Relaxed structures from a DFT study of an O vacancy near the interface of amorphous Al2O3 on amorphous InGa3Zn2O8

They can include metastable forms and reference structures, such as a clean host or a free molecule. Learned potentials proposed many of the starting structures, and made any amorphous part.

A reaction's end (Al52Ga30H2In10O157Zn20, charge +2), relaxed in r2SCAN:
271
Lattice="11 0 0 0 11 0 0 0 25.3497" pbc="T T T"
Ga 8.35 3.827 0.22
O 7.876 9.378 0.237
O 0.283 9.893 0.327
In 2.504 3.863 0.431
Zn 7.571 0.315 0.726
Zn 3.598 0.719 0.737
O 5.897 7.144 0.946
Ga 9.575 9.086 0.944
Ga 5.579 5.195 0.956
Ga 3.217 7.224 1.027
O 3.708 5.44 1.116
O 5.765 3.152 1.23
O 8.853 5.417 1.169
In 10.857 6.135 1.168
O 1.398 7.705 1.223
O 8.985 2.785 1.631
Zn 10.933 2.88 1.725
O 0.362 0.996 1.773
O 2.934 2.321 1.777
Zn 1.461 9.665 1.935
O 3.152 10.465 2.137
O 6.295 0.335 2.186
O 9.003 10.502 2.206
O 9.811 7.738 2.333
O 0.684 4.531 2.376
Ga 6.024 2.063 2.647
O 3.877 7.833 2.652
O 5.996 5.441 2.825
Zn 8.218 6.378 2.777
Ga 5.604 7.302 3.013
Ga 10.34 0.346 3.163
Zn 8.635 3.682 3.255
O 7.255 7.983 3.326
Ga 2.717 1.99 3.546
In 7.258 10.017 3.508
O 0.405 9.8 3.669
Ga 3.689 10.17 3.826
O 4.608 2.457 3.917
Zn 4.769 4.515 3.901
Ga 10.717 8.017 3.89
O 7.272 2.416 3.973
O 1.063 6.797 3.956
Ga 1.242 4.913 4.106
O 10.029 1.76 4.324
O 8.725 5.227 4.311
Zn 2.976 7.158 4.289
O 5.378 9.957 4.484
O 1.653 3.047 4.586
O 2.666 0.531 4.691
O 3.133 5.189 4.695
O 5.06 7.28 5.046
O 2.977 8.935 5.116
O 8.562 10.62 5.069
Ga 8.354 1.515 5.241
Zn 1.205 9.605 5.501
Ga 5.472 2.413 5.595
O 5.889 4.21 5.676
O 10.449 8.247 5.721
Zn 10.802 2.925 5.784
O 0.555 4.829 5.921
Ga 4.744 8.88 5.987
In 7.849 4.981 6.221
O 6.73 1.274 6.252
Zn 4.854 5.879 6.279
O 8.864 2.902 6.496
In 2.443 3.946 6.533
Zn 2.421 0.827 6.679
In 9.029 9.375 6.739
O 3.96 2.287 6.785
Zn 10.897 6.452 6.8
O 4.734 10.489 7.025
O 7.015 9.046 7.221
O 1.101 2.377 7.302
O 1.355 10.28 7.272
O 9.155 6.008 7.423
Ga 6.56 10.848 7.439
O 6.29 6.077 7.577
O 3.714 5.108 7.684
O 1.321 7.24 7.869
O 4.134 8.164 7.914
O 8.612 0.156 8.029
Ga 4.493 1.844 8.524
In 8.062 2.26 8.455
Ga 1.012 8.912 8.453
O 10.116 9.045 8.637
Zn 2.97 6.632 8.738
Ga 4.119 9.862 8.691
O 6.158 1.145 8.789
Ga 5.44 4.823 8.83
In 6.178 7.762 8.848
O 7.139 4.05 8.916
O 3.294 0.512 8.981
Ga 0.357 2.634 8.997
Zn 8.811 5.222 9.173
O 9.696 3.304 9.425
O 4.485 3.292 9.614
O 0.073 0.919 9.748
O 1.59 3.834 9.744
Ga 9.523 10.865 9.726
O 5.592 9.646 9.813
O 4.864 6.257 9.907
O 7.809 7.153 9.968
Ga 9.466 7.915 10.027
Zn 1.81 0.272 10.189
O 10.223 6.285 10.223
O 1.883 9.325 10.156
O 8.231 1.056 10.507
Zn 6.39 0.281 10.64
O 2.264 6.638 10.679
Ga 3.067 3.343 10.775
In 0.69 5.23 11.141
O 9.581 9.491 11.053
O 2.454 1.693 11.446
In 9.185 2.575 11.636
H 4.441 9.782 11.605
Ga 4.229 6.378 11.673
Ga 1.918 8.169 11.682
Zn 7.649 6.26 11.772
O 5.331 1.163 12.026
O 3.524 4.608 12.029
O 0.034 3.42 12.08
O 8.252 4.47 12.092
H 4.136 9.498 12.242
O 5.899 6.954 12.348
Zn 3.696 0.477 12.63
Ga 0.998 1.523 12.712
O 10.262 0.968 12.802
O 3.339 7.637 12.839
O 8.394 7.811 12.945
O 0.499 8.295 12.892
Ga 9.718 9.113 12.883
O 0.639 5.613 13.226
O 2.015 10.953 13.326
Ga 6.234 1.923 13.408
Ga 6.655 8.26 13.494
O 8.068 2.124 13.578
O 6.039 3.728 13.637
Zn 4.152 4.124 13.748
O 6.543 10.072 13.716
Al 7.876 4.121 13.797
Al 0.205 4.036 13.888
O 1.414 2.703 13.996
Al 0.67 7.043 14.205
O 9.688 10.009 14.471
Ga 9.442 0.933 14.58
O 9.55 4.022 14.574
O 7.504 5.634 14.746
Al 3.704 7.538 14.707
O 4.195 5.746 14.915
O 3.411 9.318 15.044
Al 2.033 10.458 15.05
O 5.504 1.383 15.07
O 5.752 7.639 15.052
O 2.084 6.838 15.187
O 10.335 7.281 15.292
Al 6.47 10.856 15.275
O 3.332 3.45 15.479
Al 5.872 5.817 15.574
O 0.876 4.301 15.738
Al 8.773 6.506 15.709
Al 1.537 2.504 15.782
Al 2.55 5.165 15.803
O 8.048 0.408 15.881
O 10.562 1.912 15.852
O 2.345 0.932 15.96
Al 9.982 8.985 15.974
O 0.73 9.649 15.981
O 8.288 8.222 16.084
Al 4.82 2.717 16.154
Al 9.816 3.556 16.366
O 5.839 4.156 16.437
O 5.768 9.817 16.485
Al 6.619 8.229 16.72
Al 4.105 9.351 16.697
O 8.131 2.885 16.949
O 9.034 5.189 16.907
O 4.103 7.647 17.005
O 6.727 6.387 17.142
Al 7.353 4.45 17.343
Al 8.031 1.218 17.464
O 4.393 1.953 17.642
O 2.631 5.316 17.556
O 2.977 10.203 17.625
O 1.642 2.574 17.711
Al 1.223 9.633 17.721
Al 2.775 1.021 17.886
O 10.265 9.134 18.049
Al 2.942 6.979 18.141
O 10.421 3.477 18.157
O 1.479 7.969 18.207
O 6.611 0.629 18.329
Al 1.3 4.337 18.352
O 6.922 8.556 18.446
O 1.001 0.218 18.544
O 9.445 0.818 18.458
Al 0.015 1.802 18.503
O 0.219 5.729 18.597
Al 9.549 5.068 18.935
Al 7.331 6.852 18.915
Al 10.846 7.444 18.937
O 7.584 4.803 19.067
O 9.084 6.881 19.053
Al 5.215 1.581 19.207
Al 9.534 10.248 19.327
Al 6.462 10.079 19.364
O 3.482 0.952 19.654
O 4.827 9.358 19.692
O 3.533 6.799 19.776
O 6.027 2.938 20.14
O 2.005 4.228 20.061
O 6.049 6.463 20.093
O 0.581 1.899 20.214
O 8.038 10.067 20.227
Al 1.097 0.15 20.457
Al 6.235 4.724 20.53
O 5.79 0.484 20.628
O 2.224 9.746 20.612
O 9.855 4.704 20.664
O 0.271 7.516 20.662
Al 4.99 7.838 20.666
O 10.542 10.329 20.743
Al 3.896 10.511 20.685
Al 3.024 5.501 20.835
Al 1.404 3.016 21.24
Al 6.637 1.839 21.489
O 4.46 4.649 21.454
Al 0.112 5.838 21.511
Al 1.819 8.146 21.535
O 6.316 8.561 21.696
O 1.857 6.237 21.925
O 3.675 8.122 21.937
Al 7.68 9.562 21.898
O 8.323 2.335 21.986
O 7.264 4.887 22.044
Al 8.957 4.209 22.148
O 1.099 0.411 22.27
O 2.778 2.432 22.258
O 0.485 3.951 22.383
O 4.011 10.906 22.513
Al 10.713 10.186 22.57
Al 4.205 3.391 22.683
O 9.188 9.063 22.702
O 9.869 6.03 22.764
O 7.18 0.074 22.886
O 5.698 2.457 22.866
O 0.895 8.835 23.042
Al 2.572 0.806 23.064
Al 8.517 1.329 23.465
Al 6.649 5.751 23.476
Al 9.316 7.477 23.52
Al 4.27 7.901 23.552
Al 5.459 10.767 23.575
O 5.086 6.395 23.68
O 10.036 0.47 23.891
O 9.329 3.766 23.951
O 7.666 7.098 24.039
Al 0.096 3.951 24.061
O 5.432 9.118 24.25
O 4.08 3.448 24.449
O 2.171 0.534 24.736
O 2.916 8.024 24.702
Al 5.751 2.581 24.78
O 6.683 4.518 24.826
Al 1.079 8.404 24.782
O 5.159 0.851 24.941
O 7.589 1.906 24.882
O 0.97 5.159 25.001
O 10.308 7.709 24.987
O 0.581 2.6 25.106
Al 6.685 8.165 25.096
Al 0.45 0.751 25.251

A reaction's end (Al52Ga30H2In10O157Zn20, charge +2), relaxed in r2SCAN:
271
Lattice="11 0 0 0 11 0 0 0 25.3497" pbc="T T T"
Ga 8.371 3.867 0.233
O 7.874 9.374 0.255
O 0.271 9.912 0.288
In 2.523 3.916 0.423
Zn 7.529 0.313 0.695
Zn 3.605 0.698 0.663
O 5.787 7.187 0.913
Ga 5.571 5.213 0.952
Ga 3.325 7.324 1.02
Ga 9.589 9.085 0.953
O 3.712 5.49 1.14
O 5.795 3.162 1.213
O 8.94 5.429 1.198
In 10.95 6.177 1.227
O 1.464 7.731 1.212
O 8.992 2.792 1.629
O 2.997 2.311 1.67
Zn 10.936 2.878 1.674
O 3.288 10.131 1.72
O 0.392 0.994 1.754
Zn 1.442 9.749 1.891
O 6.274 0.326 2.189
O 8.996 10.541 2.176
O 0.79 4.473 2.318
O 9.88 7.788 2.371
Ga 6.042 2.071 2.628
O 3.923 7.837 2.735
O 6.037 5.43 2.803
Zn 8.338 6.398 2.809
Ga 10.323 0.387 3.131
Ga 5.649 7.253 3.113
Zn 8.652 3.683 3.254
O 7.303 7.959 3.268
Ga 2.815 2.007 3.438
Ga 3.869 9.874 3.425
In 7.302 9.991 3.468
O 0.397 9.845 3.618
O 4.646 2.522 3.88
Zn 4.786 4.555 3.898
O 1 6.721 3.914
O 7.284 2.418 3.962
Ga 10.772 8.076 3.981
O 2.893 0.353 4.131
Ga 1.265 4.819 4.062
O 10.025 1.78 4.327
O 8.757 5.205 4.341
Zn 2.876 7.106 4.309
O 5.423 9.819 4.41
O 1.729 2.918 4.574
O 3.113 5.155 4.672
O 5.101 7.194 5.045
O 2.954 8.903 5.015
O 8.571 10.636 5.034
Zn 1.637 10.35 5.112
Ga 8.328 1.502 5.224
Ga 5.458 2.43 5.578
O 5.909 4.224 5.655
O 10.236 8.066 5.742
Zn 10.716 2.911 5.826
O 0.539 4.688 5.819
Ga 4.636 8.821 5.893
O 6.678 1.217 6.209
In 7.834 4.923 6.222
Zn 4.879 5.864 6.347
O 8.792 2.843 6.524
In 2.476 3.833 6.463
Zn 10.759 6.266 6.614
In 9.063 9.512 6.741
O 4.011 2.332 6.764
O 0.761 10.283 6.783
O 4.537 10.408 6.972
O 7.053 9.145 7.304
Ga 6.306 10.806 7.323
O 0.965 2.527 7.482
O 9.177 5.743 7.508
O 1.365 6.975 7.546
Zn 1.479 0.709 7.742
O 3.725 5.009 7.684
O 6.313 6.01 7.671
O 4.207 8.017 7.742
Ga 0.82 8.666 7.668
O 8.893 0.229 8.111
Ga 4.402 1.811 8.477
In 8.005 2.16 8.479
O 10.142 8.815 8.475
Zn 2.973 6.583 8.61
Ga 3.892 9.717 8.608
O 6.072 1.039 8.755
In 6.148 7.79 8.823
O 3.104 0.545 8.9
Ga 5.406 4.774 8.879
O 7.082 3.941 9.042
O 2.033 9.241 9.106
Ga 0.345 2.782 9.238
Zn 8.732 5.1 9.257
O 4.447 3.222 9.645
O 9.616 3.199 9.561
O 0.284 0.875 9.722
H 1.977 8.415 9.692
O 5.301 9.576 9.826
Ga 9.596 10.942 9.831
O 1.588 4.012 9.861
O 4.735 6.248 9.928
Ga 9.508 7.902 9.933
O 7.771 7.351 10.002
Zn 1.927 0.061 10.431
O 10.018 6.207 10.386
Zn 6.268 0.155 10.6
O 8.177 0.977 10.584
O 1.962 7.118 10.629
Ga 3.068 3.392 10.826
O 9.844 9.469 11.001
In 0.7 5.422 11.222
H 2.492 9.783 11.439
O 2.454 1.742 11.486
In 9.135 2.59 11.687
Zn 7.88 6.329 11.753
Ga 4.453 6.392 11.762
O 3.499 4.718 12.047
O 5.299 1.059 12.066
O 0.019 3.48 12.093
O 8.223 4.473 12.125
Ga 2.098 8.308 12.053
O 6.087 6.917 12.382
Ga 0.985 1.611 12.728
Zn 3.674 0.518 12.761
O 10.266 0.986 12.783
O 3.527 7.567 12.946
Ga 9.818 9.165 12.879
O 8.498 7.87 12.962
O 0.586 8.372 13.119
O 0.605 5.679 13.298
O 1.996 0.067 13.439
Ga 6.223 1.896 13.404
Ga 6.741 8.26 13.537
O 8.051 2.12 13.61
O 6.01 3.705 13.632
O 6.57 10.064 13.746
Al 7.851 4.136 13.823
Zn 4.134 4.153 13.764
Al 0.181 4.075 13.904
O 1.411 2.771 14.02
Al 0.662 7.06 14.355
O 9.701 10.041 14.484
Ga 9.44 0.944 14.597
O 9.534 4.02 14.593
O 7.512 5.648 14.773
Al 3.77 7.538 14.837
O 4.224 5.733 14.979
O 5.497 1.376 15.078
O 5.773 7.643 15.076
O 3.395 9.34 15.073
Al 2.019 10.489 15.12
O 2.119 6.833 15.245
Al 6.479 10.858 15.295
O 10.329 7.287 15.428
O 3.333 3.453 15.495
Al 5.896 5.814 15.609
Al 1.522 2.525 15.806
O 0.866 4.326 15.78
Al 2.565 5.155 15.838
Al 8.746 6.528 15.788
O 8.055 0.406 15.905
O 10.568 1.923 15.854
O 2.344 0.965 16.012
Al 9.965 9.021 16.011
O 0.713 9.678 16.026
O 8.265 8.265 16.086
Al 4.824 2.716 16.166
Al 9.816 3.561 16.384
O 5.858 4.148 16.457
O 5.76 9.832 16.505
Al 6.609 8.248 16.745
Al 4.098 9.392 16.728
O 9.024 5.18 16.936
O 8.136 2.876 16.963
O 4.089 7.669 16.98
O 6.748 6.402 17.157
Al 7.359 4.427 17.379
Al 8.03 1.216 17.487
O 2.648 5.32 17.583
O 4.393 1.965 17.657
O 1.635 2.599 17.737
O 2.959 10.223 17.652
Al 1.211 9.65 17.761
Al 2.767 1.049 17.912
Al 2.936 6.993 18.14
O 10.258 9.149 18.071
O 10.409 3.485 18.175
O 1.475 7.979 18.213
O 6.606 0.631 18.338
Al 1.3 4.353 18.367
O 9.446 0.832 18.476
Al 0.008 1.823 18.533
O 6.917 8.562 18.468
O 0.991 0.242 18.565
O 0.218 5.741 18.591
Al 9.552 5.077 18.947
Al 7.334 6.861 18.937
Al 10.844 7.451 18.946
O 7.587 4.809 19.09
O 9.085 6.891 19.051
Al 5.216 1.586 19.22
Al 9.537 10.265 19.344
Al 6.459 10.088 19.395
O 3.477 0.967 19.669
O 4.811 9.373 19.666
O 3.543 6.815 19.765
O 6.036 2.942 20.139
O 2.002 4.251 20.07
O 6.047 6.47 20.098
O 0.575 1.922 20.236
O 8.046 10.088 20.234
Al 1.09 0.169 20.469
Al 6.229 4.729 20.542
O 5.793 0.489 20.632
Al 4.99 7.854 20.648
O 2.209 9.755 20.598
O 9.864 4.723 20.671
O 0.272 7.522 20.666
Al 3.88 10.509 20.682
Al 3.032 5.521 20.831
O 10.541 10.34 20.757
Al 1.407 3.041 21.252
O 4.465 4.655 21.434
Al 6.651 1.843 21.49
Al 0.122 5.849 21.53
Al 1.817 8.162 21.538
O 6.324 8.598 21.65
O 1.873 6.261 21.925
O 3.682 8.158 21.912
Al 7.697 9.576 21.903
O 8.334 2.357 21.976
O 7.27 4.902 22.045
Al 8.958 4.225 22.15
O 1.104 0.424 22.265
O 2.787 2.459 22.259
O 0.496 3.988 22.389
O 4.011 10.922 22.498
Al 10.718 10.194 22.581
Al 4.219 3.415 22.682
O 9.193 9.069 22.717
O 9.871 6.048 22.772
O 7.194 0.099 22.867
O 5.712 2.481 22.856
Al 2.578 0.83 23.045
O 0.903 8.844 23.041
Al 8.53 1.359 23.46
Al 6.665 5.771 23.475
Al 9.329 7.488 23.55
Al 4.286 7.914 23.522
Al 5.47 10.781 23.544
O 5.096 6.404 23.613
O 10.039 0.488 23.869
O 9.328 3.785 23.949
Al 0.094 3.985 24.066
O 7.67 7.117 24.057
O 5.455 9.132 24.207
O 4.111 3.493 24.444
O 2.157 0.562 24.698
O 2.941 8.029 24.666
Al 5.77 2.597 24.772
O 6.711 4.563 24.841
Al 1.108 8.41 24.786
O 5.196 0.862 24.91
O 7.602 1.923 24.875
O 0.98 5.184 24.997
O 10.329 7.711 25.006
O 0.562 2.613 25.084
Al 6.673 8.181 25.103
Al 0.446 0.767 25.215

A reaction's end (Al52Ga30H2In10O157Zn20, charge +2), relaxed in r2SCAN:
271
Lattice="11 0 0 0 11 0 0 0 25.3497" pbc="T T T"
Ga 8.355 3.826 0.218
O 7.881 9.377 0.235
O 0.289 9.893 0.326
In 2.509 3.861 0.43
Zn 7.574 0.314 0.724
Zn 3.603 0.718 0.735
O 5.902 7.143 0.944
Ga 9.58 9.085 0.944
Ga 5.584 5.192 0.954
Ga 3.223 7.222 1.025
O 3.714 5.439 1.113
O 5.77 3.151 1.228
O 8.858 5.417 1.167
In 10.863 6.134 1.167
O 1.404 7.703 1.221
O 8.99 2.785 1.63
Zn 10.938 2.879 1.724
O 0.367 0.995 1.771
O 2.939 2.319 1.776
Zn 1.467 9.663 1.934
O 3.158 10.464 2.135
O 6.301 0.334 2.184
O 9.009 10.501 2.205
O 9.817 7.737 2.332
O 0.69 4.53 2.374
Ga 6.029 2.062 2.646
O 3.882 7.831 2.65
O 6.001 5.44 2.823
Zn 8.224 6.377 2.776
Ga 5.61 7.302 3.009
Ga 10.346 0.345 3.162
Zn 8.64 3.681 3.253
O 7.26 7.983 3.322
Ga 2.722 1.99 3.546
In 7.264 10.017 3.507
O 0.41 9.799 3.667
Ga 3.695 10.171 3.825
O 4.614 2.456 3.916
Zn 4.774 4.516 3.901
Ga 10.723 8.016 3.89
O 7.277 2.415 3.972
O 1.069 6.796 3.953
Ga 1.248 4.913 4.104
O 10.035 1.759 4.323
O 8.731 5.226 4.31
Zn 2.982 7.158 4.288
O 5.385 9.956 4.483
O 1.658 3.047 4.585
O 2.671 0.53 4.69
O 3.139 5.189 4.694
O 5.066 7.28 5.045
O 2.983 8.935 5.115
O 8.568 10.619 5.068
Ga 8.36 1.514 5.24
Zn 1.212 9.608 5.498
Ga 5.479 2.413 5.593
O 5.896 4.21 5.675
O 10.454 8.245 5.719
Zn 10.808 2.925 5.783
O 0.561 4.829 5.92
Ga 4.75 8.88 5.986
In 7.855 4.981 6.22
O 6.736 1.274 6.251
Zn 4.86 5.879 6.279
O 8.87 2.902 6.494
In 2.448 3.946 6.533
Zn 2.427 0.827 6.679
In 9.035 9.374 6.738
O 3.966 2.287 6.784
Zn 10.903 6.451 6.799
O 4.74 10.489 7.024
O 7.021 9.046 7.221
O 1.107 2.377 7.301
O 1.36 10.28 7.271
O 9.161 6.007 7.422
Ga 6.566 10.848 7.438
O 6.296 6.076 7.576
O 3.721 5.107 7.683
O 1.326 7.24 7.868
O 4.139 8.164 7.914
O 8.618 0.156 8.027
Ga 4.498 1.844 8.522
In 8.068 2.26 8.453
Ga 1.017 8.911 8.451
O 10.121 9.043 8.635
Zn 2.975 6.632 8.737
Ga 4.124 9.862 8.69
O 6.164 1.144 8.788
Ga 5.446 4.823 8.829
In 6.183 7.762 8.848
O 7.144 4.049 8.916
O 3.298 0.512 8.977
Ga 0.363 2.634 8.995
Zn 8.816 5.221 9.172
O 9.701 3.303 9.424
O 4.491 3.291 9.613
O 0.078 0.919 9.746
O 1.596 3.833 9.743
Ga 9.528 10.864 9.725
O 5.596 9.646 9.814
O 4.87 6.257 9.906
O 7.814 7.153 9.967
Ga 9.472 7.914 10.025
Zn 1.815 0.272 10.187
O 10.229 6.284 10.222
O 1.888 9.325 10.153
O 8.237 1.056 10.505
Zn 6.396 0.281 10.638
O 2.269 6.637 10.677
Ga 3.072 3.342 10.774
In 0.696 5.229 11.139
O 9.587 9.49 11.051
O 2.46 1.692 11.445
In 9.191 2.574 11.635
H 4.446 9.784 11.597
Ga 4.235 6.377 11.672
Ga 1.922 8.169 11.68
Zn 7.655 6.26 11.771
O 5.337 1.161 12.025
O 3.53 4.607 12.027
O 0.04 3.419 12.079
O 8.258 4.47 12.091
H 4.125 9.499 12.226
O 5.905 6.952 12.348
Zn 3.702 0.474 12.628
Ga 1.004 1.522 12.711
O 10.268 0.967 12.8
O 3.345 7.638 12.837
O 8.4 7.81 12.943
O 0.504 8.294 12.89
Ga 9.723 9.112 12.882
O 0.644 5.612 13.224
O 2.021 10.951 13.325
Ga 6.24 1.922 13.406
Ga 6.66 8.259 13.492
O 8.073 2.123 13.576
O 6.045 3.727 13.636
Zn 4.158 4.123 13.746
O 6.549 10.071 13.715
Al 7.882 4.12 13.795
Al 0.211 4.035 13.886
O 1.419 2.702 13.994
Al 0.676 7.042 14.204
O 9.694 10.008 14.47
Ga 9.448 0.932 14.578
O 9.556 4.021 14.572
O 7.51 5.633 14.745
Al 3.71 7.537 14.704
O 4.201 5.746 14.912
O 3.417 9.317 15.044
Al 2.039 10.457 15.049
O 5.51 1.382 15.068
O 5.758 7.639 15.05
O 2.09 6.837 15.185
O 10.34 7.28 15.291
Al 6.476 10.855 15.273
O 3.338 3.45 15.477
Al 5.878 5.817 15.572
O 0.882 4.301 15.737
Al 8.778 6.505 15.708
Al 1.544 2.504 15.78
Al 2.556 5.164 15.802
O 8.054 0.407 15.879
O 10.567 1.911 15.851
O 2.35 0.931 15.958
Al 9.988 8.984 15.972
O 0.736 9.648 15.98
O 8.294 8.222 16.082
Al 4.826 2.716 16.152
Al 9.822 3.554 16.364
O 5.845 4.155 16.436
O 5.774 9.817 16.483
Al 6.625 8.228 16.719
Al 4.111 9.349 16.696
O 8.137 2.884 16.948
O 9.04 5.188 16.905
O 4.11 7.646 17.006
O 6.734 6.386 17.14
Al 7.358 4.449 17.341
Al 8.037 1.217 17.463
O 4.399 1.953 17.64
O 2.637 5.315 17.554
O 2.982 10.202 17.623
O 1.648 2.573 17.709
Al 1.229 9.632 17.72
Al 2.781 1.02 17.885
O 10.271 9.133 18.048
Al 2.948 6.978 18.14
O 10.427 3.476 18.155
O 1.485 7.968 18.206
O 6.617 0.628 18.327
Al 1.306 4.336 18.35
O 6.927 8.555 18.445
O 1.007 0.217 18.543
O 9.45 0.817 18.457
Al 0.021 1.802 18.501
O 0.225 5.728 18.596
Al 9.554 5.067 18.934
Al 7.337 6.851 18.914
Al 10.852 7.443 18.936
O 7.59 4.802 19.065
O 9.09 6.88 19.052
Al 5.221 1.58 19.205
Al 9.54 10.247 19.326
Al 6.468 10.078 19.363
O 3.488 0.951 19.652
O 4.833 9.357 19.69
O 3.539 6.798 19.775
O 6.033 2.937 20.138
O 2.01 4.228 20.06
O 6.055 6.463 20.092
O 0.587 1.898 20.212
O 8.044 10.066 20.226
Al 1.103 0.149 20.456
Al 6.241 4.723 20.528
O 5.796 0.483 20.626
O 2.23 9.745 20.611
O 9.861 4.704 20.662
O 0.277 7.515 20.661
Al 4.996 7.837 20.665
O 10.547 10.328 20.742
Al 3.902 10.511 20.683
Al 3.03 5.5 20.834
Al 1.409 3.015 21.238
Al 6.643 1.838 21.488
O 4.466 4.647 21.453
Al 0.117 5.837 21.51
Al 1.825 8.145 21.533
O 6.322 8.56 21.695
O 1.863 6.236 21.924
O 3.681 8.121 21.936
Al 7.686 9.561 21.896
O 8.329 2.334 21.984
O 7.27 4.886 22.043
Al 8.963 4.208 22.147
O 1.105 0.41 22.269
O 2.784 2.431 22.256
O 0.491 3.95 22.381
O 4.017 10.905 22.511
Al 10.719 10.185 22.568
Al 4.211 3.389 22.682
O 9.194 9.062 22.701
O 9.875 6.03 22.763
O 7.186 0.073 22.884
O 5.703 2.455 22.864
O 0.901 8.834 23.04
Al 2.578 0.805 23.063
Al 8.523 1.328 23.464
Al 6.654 5.75 23.474
Al 9.322 7.476 23.519
Al 4.276 7.9 23.551
Al 5.464 10.765 23.573
O 5.092 6.394 23.677
O 10.042 0.469 23.889
O 9.335 3.765 23.95
O 7.671 7.098 24.038
Al 0.102 3.951 24.059
O 5.438 9.117 24.248
O 4.086 3.446 24.448
O 2.176 0.533 24.735
O 2.921 8.023 24.7
Al 5.756 2.579 24.778
O 6.688 4.517 24.824
Al 1.084 8.403 24.781
O 5.166 0.849 24.94
O 7.595 1.905 24.88
O 0.976 5.159 25
O 10.313 7.708 24.986
O 0.586 2.599 25.105
Al 6.691 8.164 25.094
Al 0.456 0.75 25.25
